Relaxed surfaces of WCo7 (P-6m2)

Miller indices refer to the conventional cell with roughly a = 5.1 Å, c = 4.0 Å. A slab's termination, or an adsorbate's site, needn't be the most stable one. Unless it was free, the lattice is the bulk crystal's, which may come from another functional.

A (0001) slab (21 Co and 3 W atoms, net moment 28.5 μB), relaxed in r2SCAN with the first 8 atoms held:
24
Lattice="5.0297 0 0 -2.5148 4.3558 0 0 0 24.859" pbc="T T F"
W 0 0 11.418
Co -1.25 2.182 11.418
Co 1.25 2.182 11.418
Co 0 4.348 11.418
Co 1.3 0.751 13.441
Co 3.729 0.751 13.441
Co 0 2.904 13.441
Co 2.515 2.854 13.441
W 0 0 7.371
Co -1.253 2.18 7.378
Co 1.253 2.18 7.378
Co 0 4.351 7.378
Co 1.287 0.743 9.338
Co 3.742 0.743 9.338
Co 2.515 2.869 9.338
Co 0 2.904 9.428
W 0 0 15.465
Co 2.515 0.004 15.513
Co 1.261 2.176 15.513
Co 3.769 2.176 15.513
Co 0 2.904 17.394
Co 1.27 0.733 17.491
Co 3.76 0.733 17.491
Co 2.515 2.889 17.491
